Relaxed point defects in Sc2Te3 (Fddd)

Each is one defect in a periodic cell, named by the atoms that it adds and removes. Nearby atoms may have rearranged, and its site needn't be the most stable one. Unless it was free, the lattice is the bulk crystal's, which may come from another functional.

Zr in place of one Sc atom (Sc23Te36Zr, charge -1), relaxed in HSE06:
60
Lattice="0 -11.7404 0 0 -5.8702 12.4238 -12.4809 -5.8702 0" pbc="T T T"
Te -11.437 -13.219 1.042
Te -11.45 -7.366 1.049
Zr -11.402 -16.178 1.066
Te -7.293 -13.19 1.052
Te -3.094 -13.212 1.061
Sc -7.275 -10.271 1.075
Te -7.249 -7.348 1.053
Te -3.138 -7.315 1.059
Sc -3.096 -4.395 1.062
Te -9.335 -16.134 3.118
Sc -9.366 -13.209 3.086
Sc -5.202 -13.199 3.11
Sc -1.023 -13.214 3.095
Te -9.359 -10.264 3.098
Te -5.197 -10.267 3.114
Te -1.018 -10.266 3.081
Sc -9.365 -7.319 3.089
Sc -5.197 -7.33 3.108
Sc -1.033 -7.316 3.101
Te -5.182 -4.394 3.099
Te -1.02 -4.396 3.11
Te -11.414 -19.058 5.147
Sc -11.431 -16.143 5.146
Te -11.456 -13.223 5.149
Te -7.255 -13.196 5.145
Te -3.129 -13.217 5.14
Sc -7.291 -10.28 5.132
Te -7.299 -7.355 5.15
Te -3.083 -7.317 5.146
Sc -3.113 -4.399 5.142
Sc -9.348 -19.07 7.273
Te -9.372 -16.151 7.273
Te -5.156 -16.116 7.279
Sc -5.187 -13.188 7.271
Te -9.33 -10.251 7.289
Te -5.2 -10.27 7.265
Te -1.001 -10.241 7.266
Sc -1.021 -7.32 7.293
Te -1.043 -4.405 7.278
Te -11.424 -19.07 9.324
Te -7.28 -19.079 9.323
Sc -11.432 -16.134 9.323
Sc -7.267 -16.139 9.316
Sc -3.095 -16.143 9.331
Te -11.423 -13.194 9.335
Te -7.268 -13.201 9.31
Te -3.112 -13.201 9.315
Sc -11.441 -10.268 9.331
Sc -7.238 -10.274 9.297
Sc -3.107 -10.262 9.322
Te -3.106 -7.332 9.312
Sc -9.351 -19.065 11.367
Te -9.326 -16.153 11.366
Te -5.21 -16.122 11.365
Te -1 -16.1 11.393
Sc -5.186 -13.2 11.351
Te -9.359 -10.264 11.382
Te -5.168 -10.282 11.368
Te -1.047 -10.228 11.363
Sc -1.028 -7.284 11.371

Mg in place of one Sc atom (MgSc23Te36, charge -1), relaxed in r2SCAN:
60
Lattice="0 -11.7404 0 0 -5.8702 12.4238 -12.4809 -5.8702 0" pbc="T T T"
Te -11.418 -13.229 1.046
Te -7.293 -13.188 1.046
Te -3.105 -13.214 1.047
Te -11.461 -7.311 1.048
Te -7.262 -7.337 1.047
Te -3.14 -7.329 1.043
Sc -7.285 -10.264 1.058
Sc -3.118 -4.399 1.057
Mg -11.438 -16.139 1.158
Sc -9.374 -13.217 3.083
Sc -5.201 -13.205 3.108
Sc -1.024 -13.177 3.086
Te -9.357 -10.261 3.103
Te -5.196 -10.267 3.097
Sc -1.028 -7.353 3.091
Sc -9.379 -7.303 3.092
Sc -5.2 -7.332 3.098
Te -5.207 -4.398 3.094
Te -1.046 -4.403 3.1
Te -9.324 -16.132 3.157
Te -1.077 -10.272 3.151
Sc -11.443 -16.137 5.12
Sc -7.281 -10.262 5.144
Te -3.105 -7.319 5.15
Sc -3.118 -4.401 5.144
Te -11.428 -19.063 5.154
Te -11.46 -13.215 5.157
Te -7.263 -13.179 5.152
Te -3.139 -13.226 5.153
Te -7.298 -7.349 5.152
Te -9.35 -10.246 7.245
Te -1.05 -4.421 7.249
Sc -9.361 -19.07 7.271
Te -9.381 -16.151 7.278
Te -5.178 -16.128 7.267
Sc -5.199 -13.207 7.267
Te -5.22 -10.286 7.269
Te -1.018 -10.26 7.274
Sc -1.041 -7.345 7.272
Te -11.451 -19.073 9.308
Te -7.276 -19.068 9.312
Sc -11.439 -16.147 9.322
Sc -7.281 -16.141 9.318
Sc -3.092 -16.147 9.321
Te -11.43 -13.213 9.31
Te -7.284 -13.205 9.306
Te -3.115 -13.204 9.31
Sc -11.441 -10.278 9.335
Sc -7.307 -10.261 9.32
Sc -3.122 -10.271 9.317
Te -3.123 -7.342 9.314
Te -1.026 -16.159 11.349
Sc -9.374 -19.093 11.365
Te -9.338 -16.151 11.369
Te -5.217 -16.129 11.366
Sc -5.202 -13.207 11.352
Te -9.369 -10.256 11.35
Te -5.185 -10.283 11.366
Te -1.064 -10.258 11.368
Sc -1.028 -7.323 11.365

One Te vacancy (Sc24Te35), relaxed in r2SCAN+rVV10:
59
Lattice="0 11.6613 0 0 -5.8307 -12.3406 -12.3824 5.8307 0" pbc="T T T"
Sc -11.328 1.791 -11.368
Te -3.069 -1.457 -11.328
Te -7.23 -1.435 -11.31
Sc -3.094 1.466 -11.293
Te -7.206 4.379 -11.337
Te -2.984 4.388 -11.284
Te -11.335 4.563 -11.322
Sc -7.197 7.3 -11.294
Te -9.29 1.436 -9.354
Sc -5.101 -1.453 -9.284
Sc -1.023 -1.429 -9.253
Te -5.171 1.463 -9.261
Te -0.987 1.5 -9.259
Sc -9.242 4.413 -9.262
Sc -5.187 4.384 -9.281
Te -0.976 7.242 -9.349
Te -9.296 7.343 -9.268
Te -5.115 7.286 -9.259
Sc -8.994 10.199 -9.08
Sc -1.22 4.352 -9.019
Te -11.278 10.188 -7.322
Sc -11.325 13.117 -7.256
Te -3.066 -1.482 -7.227
Sc -3.103 1.44 -7.213
Te -7.22 4.347 -7.212
Te -11.327 4.381 -7.221
Sc -7.195 7.266 -7.212
Te -3.175 4.392 -7.127
Te -7.082 10.21 -7.091
Sc -1.005 -1.465 -5.165
Te -1.033 1.462 -5.151
Te -1.02 7.273 -5.177
Te -9.276 13.117 -5.161
Te -5.17 1.457 -5.149
Te -9.281 7.276 -5.143
Te -5.165 7.279 -5.138
Sc -9.284 10.196 -5.093
Sc -5.22 4.366 -5.045
Te -3.228 10.198 -3.234
Sc -3.111 1.48 -3.117
Te -3.057 4.367 -3.076
Sc -11.355 7.287 -3.095
Sc -7.224 7.28 -3.09
Sc -3.103 7.254 -3.109
Te -11.383 10.203 -3.105
Te -7.189 10.2 -3.091
Sc -11.344 13.116 -3.129
Sc -7.225 13.124 -3.075
Te -11.355 4.367 -3.046
Te -7.29 4.374 -3.04
Sc -1.253 10.161 -1.295
Sc -5.151 4.377 -1.059
Sc -9.263 10.242 -1.095
Te -1.011 1.376 -1.015
Te -9.306 7.286 -1.016
Te -5.147 7.299 -1.041
Te -1.022 7.319 -1.043
Te -9.288 13.145 -1.035
Te -5.148 13.116 -1.039

One interstitial Cu atom (CuSc24Te36), relaxed in r2SCAN+rVV10 with the lattice free:
61
Lattice="0.006 11.6818 0.0053 0.0028 -5.8353 12.3544 12.3987 -11.6698 12.3576" pbc="T T T"
Te 1.038 4.335 1.039
Te 3.085 7.294 3.094
Te 1.037 -1.486 5.141
Te 5.151 -1.476 5.136
Sc 1.172 1.506 5.104
Te 1.047 4.389 5.136
Te 3.106 -4.391 7.215
Te 7.237 -4.407 7.215
Te 3.13 1.443 7.231
Te 7.247 1.448 7.222
Sc 3.126 -1.478 7.261
Sc 7.193 4.366 7.285
Te 1.061 4.356 9.246
Sc 1.039 -4.403 9.276
Sc 5.168 -4.397 9.256
Sc 9.248 -4.396 9.322
Te 1.013 -1.477 9.261
Te 5.205 -1.48 9.28
Te 9.282 -1.468 9.256
Sc 1.09 1.426 9.302
Sc 5.198 1.441 9.294
Te 5.13 4.361 9.301
Sc 7.24 -7.317 11.308
Te 3.104 -4.399 11.312
Te 7.212 -4.395 11.35
Sc 3.1 -1.479 11.297
Te 3.125 1.439 11.34
Te 7.249 1.451 11.337
Te 1.069 4.345 13.349
Te 5.181 -7.312 13.394
Te 9.303 -7.32 13.399
Sc 1.065 -4.416 13.39
Sc 9.299 -4.407 13.407
Te 5.166 -1.469 13.377
Te 9.294 -1.481 13.363
Sc 5.187 1.451 13.425
Sc 11.384 -1.556 15.32
Te 11.349 -10.247 15.435
Sc 3.115 -7.308 15.425
Sc 7.236 -7.308 15.44
Te 3.171 -4.387 15.407
Te 11.398 -4.418 15.439
Sc 3.115 -1.453 15.428
Sc 7.207 -1.452 15.411
Te 7.267 -10.231 15.452
Sc 11.373 -7.313 15.455
Te 7.234 -4.385 15.465
Sc 5.169 -10.23 17.476
Te 9.313 -7.35 17.503
Sc 9.319 -4.451 17.49
Te 5.183 -1.468 17.491
Te 9.25 -1.527 17.49
Cu 11.262 -11.687 17.628
Te 11.392 -10.171 19.639
Sc 11.371 -7.248 19.578
Te 11.372 -4.353 19.571
Te 9.32 -13.141 21.615
Sc 9.308 -4.383 21.626
Sc 11.373 -7.313 23.63
Te 11.379 -16.075 23.68
Te 11.364 -10.229 23.669

Sb in place of one Te atom (SbSc24Te35, charge +1), relaxed in r2SCAN+rVV10:
60
Lattice="0 -11.6613 0 0 -5.8307 12.3406 -12.3824 -5.8307 0" pbc="T T T"
Sc -11.322 -16.036 0.636
Te -11.37 -13.087 0.953
Te -11.361 -7.328 0.961
Te -7.261 -13.161 1.061
Te -3.061 -13.07 1.074
Sc -7.225 -10.207 1.075
Te -7.249 -7.272 1.05
Te -3.078 -7.299 1.05
Sc -3.116 -4.362 1.067
Sb -9.79 -16.028 3.085
Sc -0.986 -13.177 3.084
Sc -9.352 -13.081 3.07
Sc -5.173 -13.115 3.099
Te -9.347 -10.202 3.08
Te -5.117 -10.206 3.086
Te -0.459 -10.206 3.086
Sc -9.353 -7.314 3.098
Sc -5.166 -7.287 3.069
Sc -0.991 -7.235 3.095
Te -5.217 -4.371 3.089
Te -0.989 -4.371 3.088
Te -7.254 -13.146 5.116
Te -3.079 -13.101 5.115
Sc -7.229 -10.205 5.09
Te -7.258 -7.262 5.108
Te -3.067 -7.325 5.106
Sc -3.111 -4.38 5.106
Te -11.361 -18.973 5.22
Te -11.364 -13.08 5.211
Sc -11.316 -16.023 5.535
Te -5.133 -10.204 7.149
Sc -9.265 -18.97 7.239
Te -5.185 -16.042 7.165
Sc -5.164 -13.121 7.21
Te -9.265 -10.221 7.186
Sc -1.052 -7.28 7.239
Te -1.062 -4.358 7.189
Te -9.203 -16.023 7.296
Te -1.091 -10.221 7.281
Sc -3.148 -16.035 9.2
Sc -11.359 -10.207 9.182
Sc -7.166 -10.201 9.179
Te -11.369 -18.947 9.255
Te -7.16 -18.949 9.258
Sc -11.35 -16.03 9.327
Sc -7.162 -16.049 9.328
Te -11.33 -13.118 9.26
Te -7.233 -13.119 9.254
Te -3.091 -13.121 9.252
Sc -3.147 -10.197 9.314
Te -3.157 -7.29 9.256
Te -1.095 -16.016 11.234
Te -9.21 -10.215 11.214
Sc -9.271 -18.932 11.272
Te -9.261 -16.016 11.326
Sc -5.166 -13.117 11.298
Te -5.185 -10.191 11.344
Te -1.064 -10.218 11.323
Sc -1.053 -7.296 11.277
Te -5.131 -16.042 11.358

Sb in place of one Te atom (SbSc24Te35, charge +3), relaxed in r2SCAN+rVV10:
60
Lattice="0 -11.6613 0 0 -5.8307 12.3406 -12.3824 -5.8307 0" pbc="T T T"
Sc -11.414 -16.358 0.562
Te -11.381 -7.498 0.954
Te -7.208 -7.289 0.999
Te -3.036 -7.309 1.031
Te -7.273 -13.199 1.132
Te -3.081 -13.077 1.057
Sc -7.173 -10.244 1.054
Sc -3.119 -4.372 1.059
Te -11.196 -13.447 1.158
Sb -10.002 -15.955 3.043
Sc -9.249 -7.388 2.952
Sc -1.031 -13.203 3.065
Sc -5.133 -13.116 3.117
Te -9.326 -10.179 3.086
Te -5.087 -10.206 3.086
Te -0.594 -10.211 3.071
Sc -5.136 -7.281 3.051
Sc -1.06 -7.217 3.129
Te -5.212 -4.369 3.085
Te -0.972 -4.382 3.084
Sc -9.239 -12.949 3.249
Te -11.22 -18.67 5.053
Te -3.036 -13.1 5.14
Sc -7.17 -10.156 5.121
Te -3.099 -7.318 5.135
Te -7.267 -7.212 5.057
Sc -3.124 -4.371 5.108
Te -7.201 -13.12 5.18
Te -11.392 -12.939 5.227
Sc -11.407 -15.77 5.577
Sc -9.231 -18.93 7.249
Te -5.209 -16.038 7.153
Sc -5.121 -13.112 7.24
Te -9.278 -10.163 7.151
Te -5.119 -10.193 7.169
Te -1.06 -4.31 7.18
Te -9.226 -15.987 7.282
Te -1.119 -10.194 7.297
Sc -1.095 -7.222 7.273
Sc -3.176 -16.025 9.172
Sc -11.358 -10.211 9.17
Sc -7.181 -10.217 9.183
Te -11.363 -18.947 9.27
Te -7.142 -18.948 9.256
Sc -11.351 -16.029 9.333
Sc -7.179 -16.034 9.32
Te -11.348 -13.118 9.265
Te -7.232 -13.12 9.255
Te -3.043 -13.118 9.257
Sc -3.169 -10.2 9.338
Te -3.203 -7.286 9.254
Te -1.127 -16.034 11.209
Te -9.225 -10.251 11.22
Sc -1.112 -7.351 11.234
Sc -9.226 -18.975 11.256
Te -5.127 -16.05 11.341
Sc -5.132 -13.124 11.266
Te -1.058 -10.259 11.329
Te -9.279 -16.082 11.361
Te -5.209 -10.198 11.357

Sb in place of one Te atom (SbSc24Te35, charge +2, atomic moments summing to 0.6 μB), relaxed in r2SCAN+rVV10:
60
Lattice="0 -11.6613 0 0 -5.8307 12.3406 -12.3824 -5.8307 0" pbc="T T T"
Sc -11.333 -16.122 0.624
Te -11.336 -13.158 0.99
Te -11.363 -7.37 0.963
Te -7.245 -7.275 1.042
Te -3.071 -7.301 1.045
Te -7.261 -13.166 1.072
Te -3.065 -13.072 1.068
Sc -7.206 -10.215 1.07
Sc -3.119 -4.365 1.067
Sb -9.823 -16.012 3.09
Sc -1 -13.182 3.081
Sc -5.163 -13.114 3.103
Sc -9.329 -13.039 3.103
Te -9.333 -10.192 3.085
Te -5.108 -10.204 3.086
Te -0.473 -10.208 3.08
Sc -9.329 -7.334 3.069
Sc -5.161 -7.282 3.066
Sc -1.008 -7.23 3.1
Te -5.224 -4.369 3.086
Te -0.987 -4.376 3.088
Te -7.248 -13.138 5.128
Te -3.072 -13.104 5.124
Sc -7.209 -10.193 5.1
Te -3.075 -7.326 5.114
Te -7.264 -7.248 5.101
Sc -3.123 -4.379 5.103
Te -11.339 -18.918 5.189
Te -11.366 -13.05 5.213
Sc -11.334 -15.967 5.544
Sc -9.254 -18.961 7.247
Te -5.193 -16.044 7.167
Sc -5.154 -13.12 7.213
Te -9.268 -10.207 7.171
Te -5.125 -10.203 7.156
Sc -1.062 -7.265 7.247
Te -1.061 -4.345 7.179
Te -9.209 -16.016 7.298
Te -1.097 -10.213 7.282
Sc -3.154 -16.031 9.196
Sc -11.359 -10.209 9.177
Sc -7.169 -10.205 9.178
Te -11.369 -18.947 9.257
Te -7.154 -18.949 9.257
Sc -11.354 -16.029 9.33
Sc -7.167 -16.045 9.331
Te -11.335 -13.12 9.258
Te -7.234 -13.119 9.255
Te -3.083 -13.122 9.255
Sc -3.149 -10.202 9.319
Te -3.166 -7.289 9.257
Te -1.094 -16.016 11.233
Te -9.213 -10.222 11.21
Sc -9.262 -18.939 11.266
Te -9.271 -16.029 11.342
Sc -5.163 -13.114 11.295
Te -5.192 -10.189 11.347
Te -1.059 -10.227 11.331
Sc -1.069 -7.306 11.262
Te -5.129 -16.04 11.352

Sb in place of one Te atom (SbSc48Te71, charge -1), relaxed in r2SCAN+rVV10:
120
Lattice="-8.2549 -5.8307 12.3406 8.2549 -5.8307 12.3406 4.1275 11.6613 12.3406" pbc="T T T"
Te 1.029 -1.458 5.142
Sc 1.027 1.46 5.111
Sc 3.092 -1.456 7.226
Te -1.033 1.457 7.201
Te 3.099 1.461 7.197
Sc 1.028 1.467 9.247
Te 1.07 4.372 9.247
Te -3.069 -1.453 9.255
Te 1.003 -1.459 9.254
Te 5.187 -1.46 9.251
Te -5.158 -4.376 11.31
Te -1.035 -4.368 11.313
Te 3.099 -4.378 11.307
Te 7.222 -4.373 11.308
Sc 3.095 -1.457 11.279
Te -1.028 1.45 11.307
Te 3.095 1.461 11.31
Te 3.102 7.283 11.304
Sb 1.059 4.347 13.347
Sc -7.227 -4.374 13.397
Sc 1.035 -4.373 13.399
Te -3.099 -1.465 13.367
Te 1.033 -1.46 13.368
Te 5.164 -1.466 13.363
Sc -3.086 1.462 13.397
Sc 5.156 1.457 13.401
Te 5.162 4.368 13.366
Sc 1.026 7.234 13.41
Sc -5.161 -7.288 15.441
Te -5.132 -4.371 15.425
Te -1.063 -4.369 15.423
Te 3.127 -4.37 15.424
Te 7.191 -4.372 15.424
Sc -5.158 -1.453 15.415
Sc 7.22 -1.455 15.439
Sc -1.035 -1.442 15.436
Sc 3.104 -1.448 15.414
Te -1.002 1.452 15.426
Te 3.068 1.451 15.425
Te 7.252 1.457 15.425
Sc -0.978 4.389 15.367
Sc 3.024 4.39 15.388
Sc 7.209 4.369 15.416
Te 3.135 7.301 15.437
Sc 3.086 10.192 15.404
Sc 1.034 -4.372 17.447
Sc -3.089 1.464 17.448
Sc 5.151 1.462 17.449
Sc 1.032 7.285 17.446
Te -3.092 -7.287 17.481
Te 1.033 -7.288 17.479
Te 5.164 -7.28 17.485
Te -3.099 -1.465 17.484
Te 1.033 -1.452 17.48
Te 5.162 -1.465 17.482
Te 9.287 -1.452 17.478
Te 1.021 4.374 17.5
Te 5.149 4.37 17.465
Te -1.032 -4.376 19.538
Te 3.098 -4.365 19.537
Te -5.158 1.45 19.538
Te -1.027 1.462 19.543
Te 3.097 1.453 19.544
Te 7.228 1.463 19.541
Sc 3.1 4.373 19.548
Te -1.035 7.29 19.543
Te 3.097 7.299 19.542
Te 7.222 7.284 19.539
Sc 3.097 -7.282 19.567
Sc -1.029 -1.456 19.569
Sc 7.223 -1.45 19.586
Sc 1.031 -10.209 21.609
Te 1 -7.288 21.593
Sc -3.096 -4.373 21.606
Sc 1.035 -4.372 21.582
Sc 5.168 -4.352 21.616
Te -3.118 -1.459 21.594
Te 1.063 -1.458 21.598
Te 5.146 -1.456 21.611
Sc 5.176 1.44 21.594
Sc -3.102 1.458 21.589
Sc 1.035 1.459 21.608
Sc 9.287 1.45 21.609
Te -3.062 4.375 21.596
Te 1.009 4.374 21.598
Te 5.186 4.371 21.594
Te 9.265 4.37 21.586
Sc 1.032 7.291 21.58
Sc 5.157 7.281 21.608
Sc 9.29 7.28 21.579
Sc 3.094 -7.285 23.62
Te -1.029 -4.38 23.648
Sc -1.032 -1.459 23.637
Te 7.226 1.482 23.646
Sc 3.1 4.371 23.621
Sc 11.346 4.358 23.624
Te 3.091 -4.367 23.653
Sc 7.28 -1.441 23.692
Te -1.029 1.462 23.654
Te 3.098 1.454 23.655
Te 1.031 -7.286 25.711
Te 1.035 -1.462 25.716
Te 5.148 -1.46 25.712
Sc 1.035 1.454 25.743
Te -3.09 4.368 25.709
Te 1.031 4.377 25.715
Te 5.165 4.369 25.708
Te 9.289 4.369 25.71
Te 3.069 -4.374 27.766
Sc 3.111 -1.459 27.782
Te -1.061 1.459 27.768
Te 3.129 1.461 27.77
Te 7.181 1.472 27.784
Sc 3.101 4.376 27.752
Sc 7.239 4.361 27.771
Te 1.031 -1.462 29.821
Te 5.172 -1.458 29.815
Sc 1.033 1.451 29.792
Sc 3.11 -1.463 31.894
Te 3.1 1.462 31.879

One interstitial Ag atom (AgSc24Te36), relaxed in r2SCAN+rVV10 with the lattice free:
61
Lattice="-0.0017 11.6881 0 0.0009 -5.8441 12.3554 12.4135 11.6863 -12.3554" pbc="T T T"
Sc 11.41 10.226 -9.274
Te 11.394 13.152 -9.281
Te 11.424 18.987 -9.281
Sc 11.409 16.07 -9.226
Te 9.337 10.225 -7.218
Te 9.339 16.071 -7.21
Sc 9.342 18.994 -7.24
Te 7.266 7.304 -5.158
Sc 7.244 10.226 -5.161
Te 7.263 13.146 -5.157
Te 11.418 13.147 -5.139
Sc 11.409 16.07 -5.128
Te 11.4 18.992 -5.139
Te 5.235 4.382 -3.109
Sc 5.203 7.305 -3.086
Sc 9.313 7.283 -3.126
Te 5.17 10.227 -3.109
Te 9.327 10.226 -3.123
Sc 5.202 13.149 -3.106
Sc 9.317 13.169 -3.11
Te 9.322 16.07 -3.085
Sc 3.177 4.382 -1.07
Sc 7.228 10.227 -1.07
Te 3.136 7.296 -1.044
Te 7.269 7.314 -1.044
Te 11.42 7.274 -1.048
Ag 11.41 10.226 -0.992
Te 7.275 13.144 -1.047
Te 3.128 13.153 -1.047
Te 11.399 13.178 -1.048
Sc 11.409 16.07 -1.047
Te 5.206 4.384 1.038
Te 9.346 4.387 1.032
Te 1.06 10.222 1.032
Te 5.199 10.226 1.038
Sc 1.093 1.444 1.072
Te 1.109 4.38 1.064
Sc 5.203 7.305 1.053
Te 9.296 10.229 1.064
Sc 9.312 13.165 1.072
Te 3.165 1.461 3.093
Sc 3.168 4.388 3.108
Sc 7.28 4.386 3.091
Te 3.113 7.302 3.083
Te 7.293 7.307 3.083
Sc 3.125 10.223 3.091
Sc 7.237 10.221 3.108
Te 7.241 13.148 3.093
Te 1.069 -1.46 5.137
Sc 1.063 1.46 5.115
Te 1.066 4.382 5.146
Te 5.207 4.381 5.139
Sc 5.203 7.305 5.108
Te 5.198 10.228 5.139
Sc 3.162 -1.461 7.194
Te 3.14 1.461 7.197
Te 3.141 7.308 7.199
Te 1.079 -1.461 9.232
Sc 1.093 1.482 9.229
Sc 1.087 7.284 9.245
Te 1.082 4.384 9.27

As in place of one Te atom (AsSc24Te35, charge +1), relaxed in r2SCAN+rVV10:
60
Lattice="0 -11.6613 0 0 -5.8307 12.3406 -12.3824 -5.8307 0" pbc="T T T"
Sc -11.265 -16.046 0.676
Te -11.377 -13.091 0.947
Te -11.358 -7.338 0.963
Te -7.279 -13.172 1.076
Te -3.059 -13.069 1.075
Sc -7.242 -10.205 1.091
Te -7.26 -7.262 1.06
Te -3.077 -7.3 1.052
Sc -3.109 -4.362 1.061
As -10.066 -16.023 3.085
Sc -9.396 -13.178 3.066
Sc -0.991 -13.192 3.085
Sc -5.181 -13.12 3.099
Te -9.352 -10.2 3.081
Te -5.119 -10.205 3.086
Te -0.463 -10.209 3.086
Sc -5.174 -7.284 3.069
Sc -9.396 -7.207 3.101
Sc -0.995 -7.226 3.092
Te -5.204 -4.371 3.087
Te -0.982 -4.374 3.087
Te -7.265 -13.153 5.107
Te -3.078 -13.1 5.114
Sc -7.245 -10.207 5.077
Te -7.275 -7.251 5.093
Te -3.065 -7.326 5.105
Sc -3.105 -4.38 5.111
Te -11.369 -18.969 5.225
Te -11.363 -13.073 5.207
Sc -11.261 -16.017 5.496
Te -5.129 -10.206 7.138
Sc -9.259 -18.969 7.237
Te -5.166 -16.047 7.176
Sc -5.167 -13.125 7.205
Te -9.261 -10.218 7.192
Sc -1.047 -7.282 7.24
Te -1.054 -4.359 7.201
Te -9.181 -16.018 7.289
Te -1.061 -10.219 7.258
Sc -3.131 -16.031 9.223
Sc -11.35 -10.209 9.2
Sc -7.15 -10.2 9.176
Te -11.361 -18.947 9.255
Te -7.154 -18.949 9.257
Sc -11.341 -16.029 9.311
Sc -7.147 -16.048 9.333
Te -11.325 -13.118 9.259
Te -7.23 -13.119 9.254
Te -3.092 -13.12 9.253
Sc -3.13 -10.198 9.292
Te -3.15 -7.289 9.255
Te -9.185 -10.216 11.223
Sc -9.264 -18.931 11.273
Te -9.257 -16.017 11.319
Te -1.066 -16.021 11.257
Sc -5.168 -13.115 11.303
Te -5.166 -10.19 11.334
Te -1.056 -10.219 11.31
Sc -1.049 -7.295 11.275
Te -5.128 -16.04 11.37

As in place of one Te atom (AsSc48Te71, charge -1), relaxed in r2SCAN+rVV10:
120
Lattice="-8.2549 -5.8307 12.3406 8.2549 -5.8307 12.3406 4.1275 11.6613 12.3406" pbc="T T T"
Te 1.032 -1.463 5.136
Sc 1.028 1.455 5.114
Sc 3.094 -1.465 7.22
Te -1.025 1.463 7.212
Te 3.101 1.453 7.197
Te 5.187 -1.465 9.248
Te -3.065 -1.452 9.26
Te 1.009 -1.464 9.25
Sc 1.037 1.466 9.256
Te 1.085 4.372 9.275
Te -5.157 -4.379 11.309
Te -1.027 -4.375 11.306
Te 3.101 -4.385 11.302
Te 7.222 -4.378 11.305
Sc 3.098 -1.465 11.279
Te -0.998 1.455 11.33
Te 3.101 1.456 11.309
Te 3.106 7.278 11.307
Te 5.136 4.364 13.35
Sc -7.228 -4.38 13.394
Sc 1.04 -4.379 13.396
Te -3.096 -1.468 13.37
Te 1.038 -1.468 13.368
Te 5.168 -1.469 13.364
Sc -3.073 1.461 13.398
Sc 5.153 1.455 13.396
Sc 1.013 7.165 13.419
As 0.948 4.49 13.453
Sc -0.939 4.395 15.321
Sc 2.903 4.384 15.277
Sc -5.159 -7.293 15.434
Te -5.136 -4.376 15.425
Te -1.052 -4.372 15.426
Te 3.131 -4.371 15.423
Te 7.194 -4.378 15.426
Sc -5.154 -1.459 15.418
Sc 3.108 -1.451 15.414
Sc 7.22 -1.46 15.442
Sc -1.029 -1.446 15.433
Te -0.993 1.453 15.425
Te 3.052 1.451 15.406
Te 7.247 1.456 15.424
Sc 7.187 4.367 15.41
Te 3.128 7.283 15.431
Sc 3.084 10.181 15.398
Sc -3.085 1.464 17.445
Sc 5.142 1.468 17.443
Te 5.084 4.367 17.401
Sc 1.028 7.279 17.444
Te -3.092 -7.292 17.475
Te 1.041 -7.285 17.478
Te 5.169 -7.286 17.482
Sc 1.045 -4.371 17.453
Te -3.091 -1.466 17.48
Te 1.04 -1.454 17.477
Te 5.164 -1.459 17.488
Te 9.287 -1.457 17.482
Te 1.011 4.365 17.485
Te -1.022 -4.378 19.539
Te 3.112 -4.361 19.547
Te -5.154 1.448 19.535
Te 3.101 1.441 19.545
Te -1.024 1.459 19.543
Te 7.228 1.463 19.539
Sc 3.104 4.362 19.531
Te -1.031 7.295 19.546
Te 3.097 7.289 19.538
Te 7.224 7.275 19.534
Sc 3.104 -7.278 19.568
Sc -1.02 -1.457 19.566
Sc 7.232 -1.448 19.601
Te 1.007 -7.29 21.594
Sc -3.091 -4.378 21.601
Sc 1.043 -4.373 21.585
Sc 5.185 -4.348 21.632
Te -3.111 -1.464 21.584
Te 1.065 -1.459 21.602
Sc 5.18 1.428 21.594
Sc 9.295 1.449 21.612
Sc -3.101 1.454 21.587
Sc 1.039 1.456 21.606
Te -3.067 4.37 21.591
Te 1.018 4.372 21.589
Te 5.188 4.363 21.581
Te 9.269 4.368 21.582
Sc 1.037 7.289 21.58
Sc 5.162 7.274 21.6
Sc 9.292 7.274 21.575
Te 5.213 -1.461 21.669
Sc 3.098 -7.288 23.625
Te -1.027 -4.384 23.645
Sc -1.037 -1.463 23.635
Te -1.028 1.458 23.649
Te 7.239 1.474 23.648
Sc 3.106 4.367 23.616
Sc 11.344 4.353 23.624
Te 3.102 -4.371 23.656
Te 3.103 1.453 23.654
Sc 7.388 -1.443 23.8
Te 1.032 -7.291 25.715
Te 1.024 -1.463 25.72
Te 5.157 -1.464 25.71
Sc 1.034 1.452 25.737
Te 9.291 4.335 25.707
Te -3.09 4.363 25.707
Te 1.037 4.374 25.712
Te 5.167 4.364 25.706
Te 3.076 -4.38 27.759
Sc 3.112 -1.466 27.778
Te -1.062 1.456 27.762
Te 3.125 1.455 27.764
Te 7.173 1.476 27.794
Sc 3.106 4.373 27.751
Sc 7.246 4.361 27.765
Te 1.022 -1.466 29.81
Te 5.172 -1.463 29.799
Sc 1.032 1.445 29.788
Sc 3.112 -1.466 31.878
Te 3.102 1.46 31.876
Sc 5.161 1.449 33.947
